Relaxed crystal structures

Tb2Si2O7 (Pnma), relaxed in r2SCAN:
{"group": "Pnma", "cell": {"a": 13.727, "b": 8.193, "c": 5.039}, "sites": [["Tb", "8d", 0.1252, 0.5097, 0.3375], ["Si", "4c", 0.3188, 0.25, 0.3776], ["Si", "4c", 0.5401, 0.25, 0.6243], ["O", "8d", 0.2673, 0.0865, 0.4875], ["O", "4c", 0.3449, 0.25, 0.0668], ["O", "4c", 0.4201, 0.25, 0.561], ["O", "8d", 0.5476, 0.0819, 0.7902], ["O", "4c", 0.5998, 0.25, 0.3483]]}

CaTb4Si3O13 (P63), relaxed in r2SCAN:
{"group": "P6_3", "cell": {"a": 9.351, "c": 6.826}, "sites": [["Ca", "2b", "1/3", "2/3", 0], ["Tb", "2b", "1/3", "2/3", 0.4974], ["Tb", "6c", 0.2333, 0.9944, 0.2467], ["Si", "6c", 0.3989, 0.3707, 0.2485], ["O", "6c", 0.3158, 0.4857, 0.2538], ["O", "6c", 0.5995, 0.4737, 0.2419], ["O", "6c", 0.3414, 0.2495, 0.0574], ["O", "6c", 0.3352, 0.2443, 0.4341], ["O", "2a", 0, 0, 0.2406]]}

TbSiBO5 (P21/c), relaxed in r2SCAN:
{"group": "P2_1/c", "cell": {"a": 4.763, "b": 7.354, "c": 9.672, "beta": 91.55}, "sites": [["Tb", "4e", 0.996, 0.1099, 0.323], ["Si", "4e", 0.472, 0.2679, 0.0763], ["B", "4e", 0.5389, 0.4066, 0.3326], ["O", "4e", 0.2289, 0.4065, 0.0304], ["O", "4e", 0.6566, 0.2835, 0.4412], ["O", "4e", 0.6951, 0.3419, 0.1986], ["O", "4e", 0.334, 0.0876, 0.1467], ["O", "4e", 0.2473, 0.3997, 0.315]]}

TbSiBO5 (P31), relaxed in r2SCAN:
{"group": "P3_1", "cell": {"a": 6.684, "c": 6.523}, "sites": [["Tb", "3a", 0.5787, -0.0004, 0], ["Si", "3a", 0.5743, -0.0016, 0.5023], ["B", "3a", 0.1187, 0.0183, 0.966], ["O", "3a", 0.3585, 0.1984, 0.0245], ["O", "3a", 0.1941, 0.3365, 0.318], ["O", "3a", 0.6172, 0.4795, 0.3378], ["O", "3a", 0.4628, 0.6124, -0.0035], ["O", "3a", 0.0757, 0.0591, 0.7588]]}

Ca3Tb2Si3O12 (Ia-3d), relaxed in r2SCAN:
{"group": "Ia-3d", "cell": {"a": 12.577}, "sites": [["Ca", "24c", 0.125, 0, 0.25], ["Tb", "16a", 0, 0, 0], ["Si", "24d", 0.375, 0, 0.25], ["O", "96h", 0.0417, 0.0547, 0.6649]]}

Tb2Mg3Si3O12 (I41/acd), relaxed in r2SCAN:
{"group": "I4_1/acd", "origin": 2, "cell": {"a": 12.039, "c": 11.789}, "sites": [["Tb", "16e", 0.1206, 0, 0.25], ["Mg", "8b", 0, 0.25, 0.125], ["Mg", "16c", 0, 0, 0], ["Si", "16e", 0.3735, 0, 0.25], ["Si", "8a", 0, 0.25, 0.375], ["O", "32g", 0.0405, 0.0522, 0.6572], ["O", "32g", 0.6588, 0.0363, 0.0544], ["O", "32g", 0.0547, 0.6613, 0.0336]]}

Tb2Mg3Si3O12 (Iba2), relaxed in r2SCAN:
{"group": "Iba2", "cell": {"a": 12.06, "b": 11.79, "c": 12.065}, "sites": [["Tb", "4a", 0, 0, 0.1206], ["Tb", "4b", 0, 0.5, 0.8808], ["Tb", "8c", 0.3701, 0.7491, 0.7538], ["Mg", "8c", 0.2677, 0.8748, 0.0219], ["Mg", "8c", 0.0039, 0.7508, 0.0018], ["Mg", "8c", 0.2492, 0.0019, 0.255], ["Si", "4a", 0, 0, 0.3748], ["Si", "4b", 0, 0.5, 0.6298], ["Si", "8c", 0.6225, 0.7506, 0.7511], ["Si", "8c", 0.2498, 0.1251, 0.0031], ["O", "8c", 0.0527, 0.4074, 0.0433], ["O", "8c", 0.9506, 0.0934, 0.9606], ["O", "8c", 0.2902, 0.3409, 0.8001], ["O", "8c", 0.7074, 0.1548, 0.1984], ["O", "8c", 0.0352, 0.8034, 0.6603], ["O", "8c", 0.9641, 0.6953, 0.3429], ["O", "8c", 0.9084, 0.9461, 0.7876], ["O", "8c", 0.0909, 0.5544, 0.2163], ["O", "8c", 0.6625, 0.7839, 0.0598], ["O", "8c", 0.3394, 0.7171, 0.9499], ["O", "8c", 0.3065, 0.9647, 0.4143], ["O", "8c", 0.6966, 0.5321, 0.5912]]}

Tb3AlSi3O12 (Ia-3), relaxed in r2SCAN:
{"group": "Ia-3", "cell": {"a": 11.949}, "sites": [["Tb", "24d", 0.1407, 0, 0.25], ["Al", "8a", 0, 0, 0], ["Si", "24d", 0.3839, 0, 0.25], ["O", "48e", 0.0263, 0.0463, 0.6529], ["O", "48e", 0.815, 0.2997, 0.584]]}

Tb4Si3O12 (I-43d), relaxed in r2SCAN:
{"group": "I-43d", "cell": {"a": 9.98}, "sites": [["Tb", "16c", 0.0752, 0.0752, 0.0752], ["Si", "12a", 0.375, 0, 0.25], ["O", "48e", 0.0678, 0.1251, 0.2952]]}

Ca3Tb2Si3O12 (Ia-3d), relaxed in PBEsol:
{"group": "Ia-3d", "cell": {"a": 12.542}, "sites": [["Ca", "24c", 0.125, 0, 0.25], ["Tb", "16a", 0, 0, 0], ["Si", "24d", 0.375, 0, 0.25], ["O", "96h", 0.0409, 0.0554, 0.6645]]}

Tb2Cd3Si3O12 (Ia-3d), relaxed in PBEsol:
{"group": "Ia-3d", "cell": {"a": 12.499}, "sites": [["Cd", "24c", 0.125, 0, 0.25], ["Tb", "16a", 0, 0, 0], ["Si", "24d", 0.375, 0, 0.25], ["O", "96h", 0.0407, 0.0561, 0.6648]]}

NaTbSiO4 (Pnma), relaxed in r2SCAN:
{"group": "Pbnm", "cell": {"a": 5.136, "b": 11.206, "c": 6.437}, "sites": [["Na", "4a", 0, 0, 0], ["Tb", "4c", -0.0008, 0.2806, 0.25], ["Si", "4c", 0.4359, 0.0989, 0.25], ["O", "4c", 0.7484, 0.1117, 0.25], ["O", "4c", 0.1714, 0.4628, 0.25], ["O", "8d", 0.2972, 0.1702, 0.0527]]}
